Relaxed crystal structures

YOs4Sb12 (Im-3), relaxed in r2SCAN:
{"group": "Im-3", "cell": {"a": 9.355}, "sites": [["Y", "2a", 0, 0, 0], ["Os", "8c", 0.25, 0.25, 0.25], ["Sb", "24g", 0, 0.1557, 0.3384]]}

GdOs4Sb12 (Im-3), relaxed in r2SCAN:
{"group": "Im-3", "cell": {"a": 9.355}, "sites": [["Gd", "2a", 0, 0, 0], ["Os", "8c", 0.25, 0.25, 0.25], ["Sb", "24g", 0, 0.156, 0.3388]]}

Ir4InSb12 (Im-3), relaxed in r2SCAN:
{"group": "Im-3", "cell": {"a": 9.38}, "sites": [["In", "2a", 0, 0, 0], ["Ir", "8c", 0.25, 0.25, 0.25], ["Sb", "24g", 0, 0.1534, 0.3388]]}

EuOs4Sb12 (Im-3), relaxed in r2SCAN:
{"group": "Im-3", "cell": {"a": 9.372}, "sites": [["Eu", "2a", 0, 0, 0], ["Os", "8c", 0.25, 0.25, 0.25], ["Sb", "24g", 0, 0.1568, 0.3406]]}
